Relaxed structures from a DFT study of a vacancy of Si in Si (Fd-3m)

They can include metastable forms, forms that only their symmetry keeps from distorting, and reference structures, such as a clean host or a free molecule. Many lattices were held, and may come from another functional. Learned potentials proposed many of the starting structures, and made any amorphous part.

A supercell with the defect (215 Si atoms, charge -1, net moment 3 μB), relaxed in HSE06:
215
Lattice="16.3327 0 0 0 0 16.3327 0 -16.3327 0" pbc="T T T"
Si 0.684 -15.655 0.683
Si 11.549 -15.656 0.685
Si 3.421 -12.949 0.688
Si 8.843 -12.95 0.685
Si 14.286 -12.935 0.682
Si 0.684 -10.213 0.682
Si 6.127 -10.212 0.683
Si 11.565 -10.213 0.682
Si 3.405 -7.483 0.681
Si 8.844 -7.482 0.683
Si 14.287 -7.483 0.682
Si 0.684 -4.761 0.681
Si 6.127 -4.748 0.681
Si 11.551 -4.745 0.688
Si 3.419 -2.041 0.682
Si 14.287 -2.04 0.683
Si 6.216 -15.754 0.783
Si 8.746 -1.951 0.782
Si 4.801 -14.329 2.029
Si 15.651 -14.294 2.042
Si 2.05 -11.578 2.041
Si 7.485 -11.58 2.042
Si 12.92 -11.579 2.044
Si 4.766 -8.847 2.042
Si 10.205 -8.848 2.042
Si 15.653 -8.846 2.042
Si 2.054 -6.113 2.043
Si 7.486 -6.114 2.042
Si 12.921 -6.116 2.04
Si 10.17 -3.366 2.029
Si 15.653 -3.401 2.042
Si 2.053 -0.681 2.041
Si 12.919 -0.682 2.042
Si 10.164 -14.335 2.06
Si 4.812 -3.356 2.056
Si 8.744 -15.754 3.311
Si 6.24 -1.925 3.288
Si 3.418 -15.653 3.402
Si 14.286 -15.655 3.401
Si 11.548 -12.951 3.395
Si 0.683 -12.933 3.402
Si 6.126 -12.946 3.402
Si 3.406 -10.211 3.402
Si 8.844 -10.213 3.401
Si 14.288 -10.212 3.401
Si 0.687 -7.48 3.4
Si 6.128 -7.481 3.4
Si 11.567 -7.484 3.402
Si 14.289 -4.761 3.402
Si 3.427 -4.739 3.392
Si 8.846 -4.749 3.402
Si 0.685 -2.039 3.4
Si 11.552 -2.04 3.402
Si 7.498 -14.33 4.726
Si 7.472 -3.355 4.716
Si 4.81 -0.693 4.718
Si 10.168 -0.667 4.727
Si 2.048 -14.296 4.759
Si 12.921 -14.295 4.76
Si 4.768 -11.576 4.759
Si 10.204 -11.579 4.76
Si 15.652 -11.571 4.762
Si 2.045 -8.845 4.761
Si 7.486 -8.847 4.761
Si 12.928 -8.848 4.762
Si 4.769 -6.113 4.758
Si 10.203 -6.119 4.759
Si 15.654 -6.122 4.761
Si 2.053 -3.397 4.759
Si 12.923 -3.398 4.759
Si 15.652 -0.681 4.761
Si 0.683 -15.653 6.122
Si 6.125 -15.652 6.11
Si 11.55 -15.66 6.106
Si 3.404 -12.932 6.123
Si 8.839 -12.949 6.106
Si 14.287 -12.934 6.121
Si 0.682 -10.208 6.123
Si 6.125 -10.211 6.122
Si 11.566 -10.212 6.121
Si 3.408 -7.48 6.12
Si 8.846 -7.483 6.122
Si 14.292 -7.485 6.123
Si 0.686 -4.759 6.12
Si 11.567 -4.762 6.123
Si 6.136 -4.739 6.1
Si 3.427 -2.031 6.1
Si 8.845 -2.041 6.109
Si 14.288 -2.041 6.121
Si 4.768 -14.296 7.48
Si 10.204 -14.295 7.477
Si 15.651 -14.293 7.484
Si 2.043 -11.57 7.484
Si 7.487 -11.578 7.477
Si 12.928 -11.571 7.484
Si 4.766 -8.845 7.483
Si 10.206 -8.848 7.484
Si 15.652 -8.847 7.485
Si 2.044 -6.122 7.483
Si 7.484 -6.113 7.474
Si 12.929 -6.123 7.484
Si 4.769 -3.397 7.474
Si 10.203 -3.398 7.479
Si 15.654 -3.4 7.482
Si 2.054 -0.682 7.474
Si 7.486 -0.68 7.475
Si 12.921 -0.679 7.477
Si 3.405 -15.653 8.844
Si 8.844 -15.655 8.843
Si 14.287 -15.654 8.844
Si 0.681 -12.931 8.846
Si 6.125 -12.933 8.844
Si 11.565 -12.934 8.844
Si 3.405 -10.207 8.846
Si 8.845 -10.212 8.844
Si 14.29 -10.209 8.846
Si 0.682 -7.484 8.845
Si 6.127 -7.48 8.841
Si 11.568 -7.485 8.846
Si 3.408 -4.759 8.841
Si 8.846 -4.761 8.844
Si 14.292 -4.762 8.846
Si 0.686 -2.039 8.841
Si 6.127 -2.039 8.842
Si 11.566 -2.041 8.844
Si 2.043 -14.293 10.209
Si 7.485 -14.294 10.208
Si 12.926 -14.294 10.209
Si 4.766 -11.571 10.208
Si 10.205 -11.573 10.209
Si 15.652 -11.571 10.208
Si 2.043 -8.847 10.208
Si 7.486 -8.846 10.207
Si 12.929 -8.847 10.208
Si 4.766 -6.122 10.206
Si 10.206 -6.123 10.209
Si 15.652 -6.124 10.208
Si 2.045 -3.4 10.206
Si 7.486 -3.4 10.208
Si 12.928 -3.401 10.208
Si 4.766 -0.681 10.208
Si 10.205 -0.681 10.208
Si 15.653 -0.681 10.207
Si 0.684 -15.654 11.573
Si 6.127 -15.655 11.574
Si 11.565 -15.654 11.574
Si 3.406 -12.934 11.573
Si 8.846 -12.934 11.574
Si 14.29 -12.932 11.57
Si 0.681 -10.209 11.57
Si 6.127 -10.212 11.573
Si 11.567 -10.209 11.57
Si 3.405 -7.485 11.569
Si 8.846 -7.483 11.573
Si 14.29 -7.485 11.57
Si 0.682 -4.762 11.569
Si 6.125 -4.761 11.572
Si 11.566 -4.76 11.573
Si 3.406 -2.041 11.572
Si 8.844 -2.04 11.573
Si 14.288 -2.04 11.572
Si 4.767 -14.295 12.939
Si 10.201 -14.298 12.94
Si 15.651 -14.294 12.934
Si 2.043 -11.571 12.932
Si 7.483 -11.579 12.94
Si 12.928 -11.572 12.933
Si 4.766 -8.847 12.932
Si 10.205 -8.848 12.933
Si 15.652 -8.847 12.931
Si 2.043 -6.123 12.931
Si 7.487 -6.116 12.939
Si 12.928 -6.123 12.932
Si 4.768 -3.399 12.937
Si 10.204 -3.399 12.939
Si 15.652 -3.401 12.932
Si 2.051 -0.679 12.939
Si 7.485 -0.681 12.941
Si 12.92 -0.683 12.94
Si 3.421 -15.66 14.31
Si 8.843 -15.656 14.311
Si 14.286 -15.654 14.295
Si 6.133 -12.951 14.312
Si 0.684 -12.934 14.295
Si 11.566 -12.933 14.294
Si 3.406 -10.212 14.295
Si 8.846 -10.213 14.295
Si 14.29 -10.209 14.293
Si 0.681 -7.486 14.292
Si 6.125 -7.484 14.294
Si 11.565 -7.483 14.295
Si 3.405 -4.762 14.293
Si 14.287 -4.76 14.295
Si 8.839 -4.745 14.309
Si 0.684 -2.042 14.294
Si 6.126 -2.041 14.307
Si 11.548 -2.034 14.312
Si 2.05 -14.295 15.656
Si 7.468 -14.335 15.697
Si 12.92 -14.299 15.659
Si 4.768 -11.578 15.656
Si 10.201 -11.579 15.659
Si 15.651 -11.573 15.655
Si 2.044 -8.848 15.654
Si 7.486 -8.848 15.655
Si 12.927 -8.848 15.655
Si 4.769 -6.119 15.657
Si 10.204 -6.117 15.656
Si 15.652 -6.123 15.654
Si 2.049 -3.398 15.657
Si 7.499 -3.365 15.691
Si 12.921 -3.399 15.656
Si 4.801 -0.668 15.691
Si 10.164 -0.699 15.696
Si 15.652 -0.681 15.655
